Relaxed structures from a DFT study of Si on Ga's site in GaAlAs2 (P-4m2)

They can include metastable forms and reference structures, such as a clean host or a free molecule. Learned potentials proposed many of the starting structures, and made any amorphous part.

A periodic cell (Al12As24Ga11Si, charge +1), relaxed in r2SCAN:
48
Lattice="-4.0142 -8.0284 -5.6691 4.0142 -8.0284 5.6691 -8.0284 4.0142 5.6691" pbc="T T T"
Al -6.031 -6.045 -2.825
As -2.001 -12.02 -1.419
As -6.007 -8.028 -1.402
As -2.001 -8.029 -1.391
As -6.023 -4.027 -1.434
As -2.016 -4.036 -1.432
Ga -4.006 -12.027 0.009
Ga -8.019 -8.027 0.008
Ga -4.01 -8.037 0.035
Si -12.034 -4.012 0.006
Ga -8.014 -4.026 0.032
Ga -4.019 -4.025 0.003
As 0.002 -14.1 1.383
As -8.007 -6.03 1.435
As -3.995 -6.021 1.433
As 0.028 -6.016 1.447
As -8.007 -2.007 1.422
As -4.005 -2.019 1.426
As 0.013 -1.963 1.386
As -4.008 -10.048 1.457
As 0.027 -10.04 1.452
Al -6.031 -10.018 2.85
Al -10.004 -5.992 2.844
Al -5.997 -6.014 2.845
Al -1.987 -6.013 2.842
Al -10.008 -2.04 2.834
Al -6.007 -2.018 2.845
Al -2.009 -1.98 2.838
Al -1.99 -10.035 2.851
As -1.965 -8.021 4.249
As -1.978 -3.997 4.232
As -6.006 -0.009 4.247
As -6.063 -12.042 4.294
As -5.989 -8.021 4.252
As 2.064 -8.019 4.3
As -6.007 -4.016 4.257
Ga -8.02 -0.017 5.645
Ga -8.001 -8.014 5.65
Ga -3.978 -8.026 5.672
Ga 0.007 -8.021 5.723
Ga -8.005 -4.015 5.687
Ga -3.99 -4.005 5.658
As -3.995 -6.012 7.08
As -0.006 -5.996 7.113
As -3.998 -2.008 7.088
Al -5.976 -6.034 8.518
Al -2.023 -6.035 8.519
Al -5.978 -1.983 8.518

A periodic cell (Al12As24Ga11Si, charge -1), relaxed in r2SCAN:
48
Lattice="-4.0142 -8.0284 -5.6691 4.0142 -8.0284 5.6691 -8.0284 4.0142 5.6691" pbc="T T T"
Al -6.047 -6.037 -2.85
As -2.026 -12.021 -1.462
As -5.962 -4.019 -1.461
As -2.004 -4.031 -1.477
As -6.029 -8.035 -1.423
As -2.046 -8.035 -1.391
Ga -0.035 -12.023 -0.039
Ga -4.031 -8.038 0.036
Ga -0.031 -8.024 0.009
Ga -7.959 -4.002 -0.038
Ga -3.973 -4.015 -0.017
Si -10.957 -4.03 0.825
As -0.03 -14.018 1.4
As -4.049 -10.054 1.441
As -0.01 -10.038 1.405
As -8.023 -6.018 1.394
As -4.032 -6.012 1.422
As -0.015 -6.009 1.412
As -0.036 -2.071 1.415
As -8.025 -1.991 1.398
As -4.029 -1.999 1.391
Al -2.013 -10.03 2.817
Al -10.054 -5.971 2.791
Al -6.037 -6.012 2.832
Al -2.02 -6.02 2.824
Al -10.057 -2.06 2.791
Al -6.024 -2.002 2.812
Al -2.04 -2.005 2.826
Al -6.062 -10.03 2.851
Al 1.973 -9.963 2.877
Al 1.967 -6.083 2.884
As -6.027 -8.017 4.245
As -2.012 -8.026 4.23
As -6.047 -4.003 4.238
As -2.022 -4.013 4.241
As -6.025 -0.003 4.235
As -6.004 -12.038 4.266
As 2.132 -8.024 4.322
Ga 0.062 -8.027 5.586
Ga -8.055 -0.027 5.623
Ga -4.007 -8.007 5.671
Ga -4.028 -4.006 5.673
Ga 0.001 -4.019 5.663
Ga -4.022 -0.01 5.673
As -4.044 -6.008 7.095
As -0.032 -6.034 7.082
As -4.049 -2.006 7.101
Al -2.034 -6.02 8.504

A periodic cell (Al12As24Ga11Si, atomic moments summing to 0.4 μB), relaxed in r2SCAN:
48
Lattice="-4.0142 -8.0284 -5.6691 4.0142 -8.0284 5.6691 -8.0284 4.0142 5.6691" pbc="T T T"
Al -6.022 -6.019 -2.841
As -2.014 -12.018 -1.425
As -6 -8.028 -1.435
As -1.991 -8.032 -1.43
As -6.027 -4.024 -1.425
As -2.023 -4.038 -1.435
Ga -4.011 -12.03 0.023
Ga -0.003 -11.989 -0.002
Ga -3.993 -8.035 0.009
Ga -0.019 -4.072 0.001
Ga -8.021 -4.023 0.028
Ga -4.02 -4.024 0.01
Si -11.981 -4.011 0.055
As -0.015 -14.034 1.359
As -4.013 -10.035 1.448
As 0.027 -10.015 1.444
As -8.026 -6.041 1.415
As -4 -6.027 1.424
As 0.03 -6.045 1.444
As -8.031 -1.996 1.407
As -4.015 -2.018 1.425
As -0.012 -2.023 1.356
Al -6.042 -10.026 2.836
Al -1.989 -10.04 2.842
Al -10.039 -6.01 2.814
Al -6.012 -6.015 2.828
Al -1.987 -6.011 2.836
Al -10.041 -2.023 2.813
Al -6.027 -2.014 2.832
Al -2.004 -2.009 2.825
As -6.02 -8.019 4.239
As -1.96 -8.024 4.244
As -6.003 -4.015 4.237
As -1.984 -4.003 4.244
As -6.039 -0.008 4.239
As -6.056 -12.042 4.264
As 2.11 -8.02 4.31
Ga -3.994 -8.028 5.645
Ga -4.013 0.004 5.639
Ga 0.036 -8.025 5.711
Ga -7.995 -4.015 5.679
Ga -3.993 -4.009 5.667
As -4.016 -6.029 7.067
As -0.015 -6.007 7.113
As -4.008 -1.992 7.067
Al -5.981 -6.028 8.525
Al -2.04 -6.028 8.508
Al -5.975 -1.99 8.523

A periodic cell (Al24As48Ga23Si, atomic moments summing to 0.5 μB), relaxed in r2SCAN:
96
Lattice="8.0284 0 -11.3381 4.0142 12.0426 -5.6691 8.0284 4.0142 11.3381" pbc="T T T"
As 10.037 8.044 -12.771
As 10.033 12.043 -12.75
As 14.053 12.045 -12.741
Ga 12.035 8.041 -11.345
Ga 12.04 12.047 -11.328
As 8.033 1.958 -9.952
As 8.034 5.998 -9.917
As 12.045 6.035 -9.918
As 8.019 10.033 -9.898
As 12.039 10.04 -9.908
As 16.07 14.057 -9.893
Al 10.051 1.981 -8.506
Al 6.03 6.008 -8.511
Al 10.037 6.01 -8.508
Al 10.03 10.026 -8.497
Al 14.052 10.032 -8.502
Al 14.056 14.05 -8.495
As 6.03 3.999 -7.107
As 10.025 4 -7.102
As 6.03 8.022 -7.095
As 10.036 8.017 -7.089
As 14.051 8.029 -7.088
As 10.022 12.041 -7.092
As 14.049 12.042 -7.089
As 5.992 12.05 -7.055
Ga 8.025 4.007 -5.674
Ga 12.041 3.995 -5.679
Ga 8.035 8.026 -5.671
Ga 12.046 8.012 -5.667
Si 4.019 12.025 -5.667
Ga 12.037 12.033 -5.674
Ga 16.051 12.041 -5.669
Ga 8.039 12.046 -5.644
As 8.037 6.02 -4.25
As 4.019 10.069 -4.268
As 4.007 2.002 -4.23
As 8.03 2.012 -4.235
As 4.021 6.028 -4.249
As 12.051 6.002 -4.241
As 8.034 10.034 -4.241
As 12.041 10.03 -4.248
As 16.058 10.043 -4.241
As 12.043 14.046 -4.248
As 16.05 14.05 -4.24
Al 6.016 2.01 -2.828
Al 2.014 6.033 -2.844
Al 6.026 6.024 -2.842
Al 10.044 6.018 -2.834
Al 14.061 6.033 -2.836
Al 10.044 10.034 -2.829
Al 14.044 10.042 -2.841
Al 6.036 10.052 -2.827
Al 10.046 14.048 -2.831
Al 14.04 14.046 -2.83
Al 18.054 14.066 -2.836
As 2.018 4.026 -1.428
As 6.022 4.023 -1.423
As 10.051 4.017 -1.415
As 14.086 4.022 -1.38
As 6.009 8.036 -1.432
As 10.036 8.028 -1.421
As 14.04 8.037 -1.427
As 10.038 12.044 -1.417
As 14.046 12.042 -1.418
Ga 4.022 4.027 -0.003
Ga 8.032 4.008 -0.001
Ga 12.035 4.022 0.029
Ga 8.021 8.025 -0.009
Ga 12.037 8.038 -0.001
Ga 16.058 8.019 -0.035
Ga 8.041 12.041 0.015
Ga 12.041 12.039 0
Ga 16.053 12.03 -0.002
Ga 16.048 16.047 0.007
As 4.023 2.021 1.425
As 8.025 6.023 1.42
As 12.032 6.037 1.431
As 8.028 10.033 1.426
As 12.045 10.04 1.429
As 12.046 14.058 1.418
Al 6.024 6.024 2.832
Al 10.021 6.025 2.839
Al 14.04 5.997 2.827
Al 10.032 10.029 2.831
Al 10.055 14.039 2.842
Al 14.039 14.037 2.838
As 6.022 4.018 4.244
As 10.034 4.016 4.248
As 10.029 12.038 4.247
As 10.033 8.033 4.251
Ga 12.044 12.026 5.641
Ga 8.026 4.021 5.66
Ga 8.026 8.04 5.666
Ga 12.044 8.018 5.661
As 8.03 6.028 7.088
Al 10.027 6.037 8.504

A periodic cell (Al24As48Ga23Si, charge +1), relaxed in r2SCAN:
96
Lattice="8.0284 0 -11.3381 4.0142 12.0426 -5.6691 8.0284 4.0142 11.3381" pbc="T T T"
As 10.036 8.042 -12.77
As 10.03 12.044 -12.743
As 14.056 12.047 -12.74
Ga 12.036 8.039 -11.343
Ga 12.043 12.043 -11.325
As 8.031 1.958 -9.952
As 8.032 6.003 -9.923
As 12.043 6.029 -9.925
As 8.017 10.038 -9.9
As 12.035 10.036 -9.912
As 16.064 14.061 -9.9
Al 10.057 1.988 -8.499
Al 10.04 6.016 -8.51
Al 10.031 10.027 -8.496
Al 14.044 10.035 -8.505
Al 14.051 14.048 -8.495
As 6.025 4.002 -7.102
As 10.022 4.006 -7.101
As 6.031 8.015 -7.096
As 10.041 8.016 -7.087
As 14.047 8.03 -7.092
As 5.972 12.044 -7.051
As 10.013 12.043 -7.097
As 14.035 12.04 -7.091
Ga 8.023 4.003 -5.669
Ga 12.041 4.004 -5.68
Ga 8.038 8.018 -5.669
Ga 12.05 8.019 -5.661
Ga 12.025 12.045 -5.67
Ga 16.041 12.037 -5.673
Ga 8.036 12.042 -5.636
As 4.017 6.034 -4.252
As 8.037 6.013 -4.251
As 12.04 10.035 -4.253
As 16.053 10.037 -4.25
As 4.015 10.089 -4.287
As 12.039 14.051 -4.25
As 4.005 2.002 -4.235
As 8.029 2.005 -4.239
As 12.049 6.001 -4.24
As 8.034 10.026 -4.246
As 16.05 14.041 -4.245
Al 6.018 2.014 -2.831
Al 6.029 6.027 -2.843
Al 10.041 6.022 -2.832
Al 14.068 6.037 -2.839
Al 10.043 10.036 -2.832
Al 14.046 10.044 -2.844
Al 18.061 10.048 -2.845
Al 6.041 10.061 -2.831
Al 14.04 14.05 -2.834
Al 10.041 14.05 -2.83
Al 18.044 14.074 -2.833
As 2.021 4.027 -1.426
As 6.034 4.024 -1.426
As 10.058 4.016 -1.42
As 14.101 4.014 -1.382
As 6.005 8.039 -1.439
As 10.033 8.031 -1.424
As 14.04 8.036 -1.429
As 10.037 12.043 -1.421
As 14.047 12.043 -1.424
Si 0 0.003 0
Ga 4.032 4.023 -0.002
Ga 8.041 4.017 0.002
Ga 12.04 4.015 0.034
Ga 8.019 8.035 -0.013
Ga 12.034 8.034 -0.002
Ga 16.058 8.031 -0.037
Ga 8.046 12.048 0.016
Ga 12.041 12.035 -0.006
Ga 16.047 12.044 -0.002
As 4.021 2.016 1.421
As 8.021 6.028 1.412
As 12.033 6.03 1.425
As 8.023 10.033 1.419
As 12.037 10.035 1.42
As 12.042 14.049 1.41
Al 6.018 6.027 2.829
Al 10.02 6.027 2.833
Al 14.029 5.999 2.835
Al 10.029 10.03 2.828
Al 14.048 10.023 2.822
Al 10.056 14.032 2.834
Al 14.027 14.03 2.835
As 6.019 4.018 4.24
As 10.029 4.017 4.241
As 10.032 8.031 4.246
As 10.025 12.036 4.246
Ga 12.043 12.035 5.636
Ga 8.023 4.017 5.658
Ga 12.024 4.012 5.675
Ga 8.023 8.037 5.662
Ga 12.035 8.028 5.664
As 8.028 6.024 7.079
Al 10.015 6.043 8.503

A periodic cell (Al24As48Ga23Si, charge -1), relaxed in r2SCAN:
96
Lattice="8.0284 0 -11.3381 4.0142 12.0426 -5.6691 8.0284 4.0142 11.3381" pbc="T T T"
As 10.028 8.036 -12.767
As 10.037 12.039 -12.753
As 14.059 12.039 -12.712
Ga 12.062 8.029 -11.373
Ga 12.049 12.038 -11.321
As 7.985 2.038 -9.926
As 8.022 6.012 -9.926
As 12.044 6.028 -9.932
As 8.009 10.039 -9.901
As 12.046 10.018 -9.924
As 16.064 14.059 -9.914
Al 10.03 1.93 -8.555
Al 10.037 5.999 -8.515
Al 10.04 10.028 -8.517
Al 14.055 10.033 -8.506
As 6.018 4.001 -7.101
As 10.054 3.977 -7.13
As 6.026 8.016 -7.093
As 10.031 8.018 -7.113
As 14.05 8.025 -7.093
As 6.032 12.039 -7.06
As 10.102 12.043 -7.123
As 14.079 12.05 -7.103
Ga 4.012 4.003 -5.665
Ga 8.049 4.01 -5.706
Ga 12.025 4.02 -5.672
Ga 8.041 8.027 -5.671
Ga 12.034 8.023 -5.678
Ga 8.101 12.038 -5.705
Ga 12.08 12.044 -5.68
Ga 16.084 12.049 -5.673
Si 5.099 12.039 -4.841
As 8.024 2.018 -4.259
As 4.011 6.022 -4.255
As 8.025 6.013 -4.267
As 12.04 6.027 -4.256
As 3.973 9.998 -4.263
As 8.057 10.035 -4.262
As 12.049 10.037 -4.257
As 16.053 10.033 -4.255
As 12.048 14.048 -4.254
As 16.048 14.078 -4.284
As 3.995 1.994 -4.233
Al 10.031 6.011 -2.85
Al 6.015 10.11 -2.888
Al 14.06 14.052 -2.851
Al 6.023 2.015 -2.846
Al 10.035 2.021 -2.848
Al 14.011 5.906 -2.786
Al 6.024 6.04 -2.843
Al 10.047 10.028 -2.835
Al 14.048 10.029 -2.836
Al 18.058 10.041 -2.843
Al 18.027 14.061 -2.847
As 14.03 8.001 -1.462
As 6.042 8.064 -1.456
As 2.006 4.024 -1.421
As 6.013 4.025 -1.437
As 10.025 4.016 -1.425
As 10.038 8.018 -1.427
As 10.03 12.043 -1.424
As 14.042 12.047 -1.428
As 14.233 4.019 -1.296
Ga 12.122 4.016 -0.118
Ga 4.022 4.011 0.002
Ga 8.022 4.013 -0.012
Ga 8.022 8.017 -0.013
Ga 12.049 8.016 -0.004
Ga 16.026 8.037 -0.043
Ga 8.035 12.046 0.03
Ga 16.046 12.046 0.001
Ga 12.033 12.052 0.004
Ga 16.047 16.051 -0.002
As 4.042 2.001 1.406
As 8.027 6.016 1.42
As 12.026 5.991 1.389
As 8.035 10.017 1.423
As 12.036 10.032 1.413
As 12.012 14.054 1.437
Al 6.03 2.016 2.835
Al 6.019 6.018 2.829
Al 10.041 6.018 2.823
Al 14.009 6.003 2.822
Al 10.035 10.038 2.837
Al 14.041 10.026 2.824
Al 14.016 14.043 2.848
Al 10.009 14.173 2.886
As 10.031 4.013 4.242
As 10.033 8.024 4.247
As 10.029 12.072 4.205
As 6.022 4.018 4.254
Ga 12.021 12.023 5.625
Ga 8.032 4.016 5.681
Ga 8.025 8.011 5.677
As 7.996 6.014 7.113
Al 10.003 6.024 8.52

A periodic cell (Al12As24Ga11Si, charge +1), relaxed in HSE06:
48
Lattice="-4.0142 -8.0284 -5.6691 4.0142 -8.0284 5.6691 -8.0284 4.0142 5.6691" pbc="T T T"
Al -6.031 -6.045 -2.825
As -2.001 -12.02 -1.419
As -6.007 -8.028 -1.402
As -2.001 -8.029 -1.391
As -6.023 -4.027 -1.434
As -2.016 -4.036 -1.432
Ga -4.006 -12.027 0.009
Ga -8.019 -8.027 0.008
Ga -4.01 -8.037 0.035
Si -12.034 -4.012 0.006
Ga -8.014 -4.026 0.032
Ga -4.019 -4.025 0.003
As 0.002 -14.1 1.383
As -8.007 -6.03 1.435
As -3.995 -6.021 1.433
As 0.028 -6.016 1.447
As -8.007 -2.007 1.422
As -4.005 -2.019 1.426
As 0.013 -1.963 1.386
As -4.008 -10.048 1.457
As 0.027 -10.04 1.452
Al -6.031 -10.018 2.85
Al -10.004 -5.992 2.844
Al -5.997 -6.014 2.845
Al -1.987 -6.013 2.842
Al -10.008 -2.04 2.834
Al -6.007 -2.018 2.845
Al -2.009 -1.98 2.838
Al -1.99 -10.035 2.851
As -1.965 -8.021 4.249
As -1.978 -3.997 4.232
As -6.006 -0.009 4.247
As -6.063 -12.042 4.294
As -5.989 -8.021 4.252
As 2.064 -8.019 4.3
As -6.007 -4.016 4.257
Ga -8.02 -0.017 5.645
Ga -8.001 -8.014 5.65
Ga -3.978 -8.026 5.672
Ga 0.007 -8.021 5.723
Ga -8.005 -4.015 5.687
Ga -3.99 -4.005 5.658
As -3.995 -6.012 7.08
As -0.006 -5.996 7.113
As -3.998 -2.008 7.088
Al -5.976 -6.034 8.518
Al -2.023 -6.035 8.519
Al -5.978 -1.983 8.518

A periodic cell (Al12As24Ga11Si, net moment 1 μB), relaxed in HSE06:
48
Lattice="-4.0142 -8.0284 -5.6691 4.0142 -8.0284 5.6691 -8.0284 4.0142 5.6691" pbc="T T T"
Al -6.022 -6.019 -2.841
As -2.014 -12.018 -1.425
As -6 -8.028 -1.435
As -1.991 -8.032 -1.43
As -6.027 -4.024 -1.425
As -2.023 -4.038 -1.435
Ga -4.011 -12.03 0.023
Ga -0.003 -11.989 -0.002
Ga -3.993 -8.035 0.009
Ga -0.019 -4.072 0.001
Ga -8.021 -4.023 0.028
Ga -4.02 -4.024 0.01
Si -11.981 -4.011 0.055
As -0.015 -14.034 1.359
As -4.013 -10.035 1.448
As 0.027 -10.015 1.444
As -8.026 -6.041 1.415
As -4 -6.027 1.424
As 0.03 -6.045 1.444
As -8.031 -1.996 1.407
As -4.015 -2.018 1.425
As -0.012 -2.023 1.356
Al -6.042 -10.026 2.836
Al -1.989 -10.04 2.842
Al -10.039 -6.01 2.814
Al -6.012 -6.015 2.828
Al -1.987 -6.011 2.836
Al -10.041 -2.023 2.813
Al -6.027 -2.014 2.832
Al -2.004 -2.009 2.825
As -6.02 -8.019 4.239
As -1.96 -8.024 4.244
As -6.003 -4.015 4.237
As -1.984 -4.003 4.244
As -6.039 -0.008 4.239
As -6.056 -12.042 4.264
As 2.11 -8.02 4.31
Ga -3.994 -8.028 5.645
Ga -4.013 0.004 5.639
Ga 0.036 -8.025 5.711
Ga -7.995 -4.015 5.679
Ga -3.993 -4.009 5.667
As -4.016 -6.029 7.067
As -0.015 -6.007 7.113
As -4.008 -1.992 7.067
Al -5.981 -6.028 8.525
Al -2.04 -6.028 8.508
Al -5.975 -1.99 8.523

A periodic cell (Al12As24Ga11Si, charge -1), relaxed in HSE06:
48
Lattice="-4.0142 -8.0284 -5.6691 4.0142 -8.0284 5.6691 -8.0284 4.0142 5.6691" pbc="T T T"
Al -2.037 -6.07 -2.875
Al -6.048 -6.041 -2.856
As -2.032 -12.038 -1.473
As -5.966 -4.022 -1.466
As -2.007 -4.014 -1.485
As -6.026 -8.036 -1.422
As -2.044 -8.036 -1.395
Ga -0.047 -12.026 -0.047
Ga -4.028 -8.039 0.038
Ga -0.028 -8.024 0.012
Ga -7.963 -4.003 -0.036
Ga -3.976 -4.009 -0.021
Si -10.952 -4.027 0.823
As -0.034 -14.026 1.39
As -4.05 -10.058 1.443
As -0.005 -10.044 1.404
As -8.028 -6.014 1.4
As -4.031 -6.008 1.421
As -0.01 -6.006 1.413
As -0.036 -2.06 1.4
As -8.032 -1.994 1.403
As -4.026 -1.989 1.385
Al -6.068 -10.03 2.849
Al -2.01 -10.028 2.817
Al -10.061 -5.977 2.793
Al -6.037 -6.013 2.833
Al -2.016 -6.021 2.824
Al -6.022 -2.002 2.811
Al -2.036 -2.002 2.82
Al 1.965 -9.935 2.892
Al 1.961 -6.112 2.897
As -6.031 -8.019 4.246
As -2.011 -8.025 4.237
As -6.042 -4.003 4.24
As -2.021 -4.011 4.238
As -6.021 -0.001 4.234
As -6.011 -12.038 4.266
As 2.181 -8.023 4.359
Ga 0.081 -8.024 5.569
Ga -8.059 -0.024 5.617
Ga -4.012 -8.008 5.674
Ga -4.025 -4.008 5.676
Ga 0.002 -4.022 5.662
Ga -4.02 -0.008 5.679
As -4.056 -6.009 7.105
As -0.032 -6.042 7.075
As -4.06 -2.007 7.107
Al -2.034 -6.019 8.5

A periodic cell (Al12As24Ga11Si, charge +1), relaxed in DD-RSH-CAM:
48
Lattice="-4.0142 -8.0284 -5.6691 4.0142 -8.0284 5.6691 -8.0284 4.0142 5.6691" pbc="T T T"
Al -6.027 -6.046 -2.827
As -2.002 -12.018 -1.427
As -6.008 -8.03 -1.412
As -2.001 -8.034 -1.399
As -6.022 -4.028 -1.437
As -2.013 -4.035 -1.438
Ga -4.005 -12.028 0.013
Ga -8.02 -8.026 0.009
Ga -4.011 -8.035 0.032
Si -12.035 -4.007 0.007
Ga -8.015 -4.025 0.032
Ga -4.017 -4.025 0.006
As 0.01 -14.107 1.389
As -8.007 -6.029 1.44
As -3.994 -6.021 1.439
As -8.006 -2.006 1.426
As -4.007 -2.018 1.432
As 0.01 -1.946 1.376
As -4.008 -10.045 1.462
As 0.024 -10.04 1.451
As 0.03 -6.018 1.455
Al -10.01 -5.992 2.836
Al -5.996 -6.016 2.846
Al -1.986 -6.013 2.844
Al -10.004 -2.042 2.837
Al -6.008 -2.015 2.846
Al -2.006 -1.983 2.834
Al -6.03 -10.021 2.852
Al -1.989 -10.037 2.85
As -5.991 -8.023 4.248
As -1.964 -8.024 4.243
As -6.006 -4.015 4.249
As -1.977 -3.997 4.229
As -6.009 -0.005 4.244
As -6.072 -12.043 4.297
As 2.071 -8.024 4.297
Ga -8.02 -0.015 5.649
Ga -8.004 -8.017 5.651
Ga -3.978 -8.026 5.673
Ga 0.008 -8.021 5.721
Ga -8.005 -4.013 5.686
Ga -3.99 -4.005 5.66
As -3.998 -6.013 7.089
As -0.004 -5.999 7.119
As -3.997 -2.007 7.095
Al -5.982 -6.036 8.516
Al -2.022 -6.032 8.52
Al -5.977 -1.983 8.521

A periodic cell (Al12As24Ga11Si, net moment 1 μB), relaxed in DD-RSH-CAM:
48
Lattice="-4.0142 -8.0284 -5.6691 4.0142 -8.0284 5.6691 -8.0284 4.0142 5.6691" pbc="T T T"
Al -6.021 -6.019 -2.842
As -2.016 -12.019 -1.433
As -6.003 -8.028 -1.444
As -1.989 -8.032 -1.437
As -6.024 -4.024 -1.432
As -2.025 -4.039 -1.443
Ga -4.01 -12.032 0.027
Ga -0.004 -11.986 -0.004
Ga -3.994 -8.032 0.006
Ga -0.02 -4.069 -0.002
Ga -8.022 -4.02 0.025
Ga -4.02 -4.026 0.014
Si -11.98 -4.013 0.059
As -0.015 -14.031 1.363
As -8.026 -6.038 1.419
As -4 -6.029 1.434
As 0.031 -6.042 1.447
As -8.031 -1.998 1.417
As -4.015 -2.015 1.429
As -0.011 -2.025 1.366
As -4.013 -10.031 1.452
As 0.027 -10.017 1.454
Al -6.04 -10.026 2.836
Al -1.991 -10.041 2.842
Al -10.038 -6.01 2.814
Al -6.014 -6.016 2.828
Al -1.985 -6.011 2.836
Al -10.042 -2.024 2.813
Al -6.025 -2.014 2.832
Al -2.006 -2.01 2.825
As -6.018 -8.02 4.232
As -1.963 -8.025 4.236
As -6.005 -4.016 4.229
As -1.982 -4.004 4.238
As -6.036 -0.009 4.232
As -6.058 -12.042 4.255
As 2.113 -8.021 4.304
Ga -3.994 -8.031 5.649
Ga -4.012 0.002 5.643
Ga 0.035 -8.022 5.709
Ga -7.995 -4.017 5.683
Ga -3.994 -4.006 5.664
As -4.015 -6.026 7.07
As -0.015 -6.009 7.123
As -4.008 -1.994 7.077
Al -5.98 -6.028 8.525
Al -2.041 -6.029 8.508
Al -5.977 -1.991 8.523

A periodic cell (Al12As24Ga11Si, charge -1), relaxed in DD-RSH-CAM:
48
Lattice="-4.0142 -8.0284 -5.6691 4.0142 -8.0284 5.6691 -8.0284 4.0142 5.6691" pbc="T T T"
Al -2.04 -6.067 -2.876
Al -6.05 -6.043 -2.857
As -2.031 -12.04 -1.478
As -5.969 -4.023 -1.472
As -2.007 -4.012 -1.49
As -6.026 -8.036 -1.427
As -2.047 -8.037 -1.406
Ga -0.044 -12.028 -0.047
Ga -4.029 -8.04 0.038
Ga -0.029 -8.024 0.01
Ga -7.969 -4.003 -0.039
Ga -3.978 -4.01 -0.021
Si -10.949 -4.028 0.822
As -0.038 -14.035 1.39
As -0.003 -10.043 1.411
As -8.03 -6.013 1.405
As -4.032 -6.008 1.427
As -0.008 -6.007 1.42
As -0.039 -2.052 1.4
As -8.035 -1.994 1.407
As -4.027 -1.989 1.39
As -4.051 -10.059 1.45
Al -6.07 -10.031 2.849
Al -2.01 -10.028 2.816
Al -10.064 -5.981 2.792
Al -6.038 -6.013 2.833
Al -2.016 -6.021 2.824
Al -6.025 -2.002 2.81
Al -2.038 -2.001 2.819
Al 1.967 -9.93 2.896
Al 1.964 -6.115 2.902
As -6.028 -8.019 4.24
As -2.004 -8.025 4.232
As -6.042 -4.002 4.234
As -2.02 -4.01 4.232
As -6.021 -0.001 4.228
As -6.022 -12.038 4.261
As 2.204 -8.023 4.366
Ga 0.09 -8.024 5.569
Ga -8.057 -0.023 5.617
Ga -4.009 -8.008 5.674
Ga -4.024 -4.008 5.676
Ga 0.002 -4.023 5.663
Ga -4.02 -0.007 5.679
As -4.058 -6.009 7.11
As -0.034 -6.042 7.08
As -4.063 -2.007 7.112
Al -2.037 -6.018 8.499
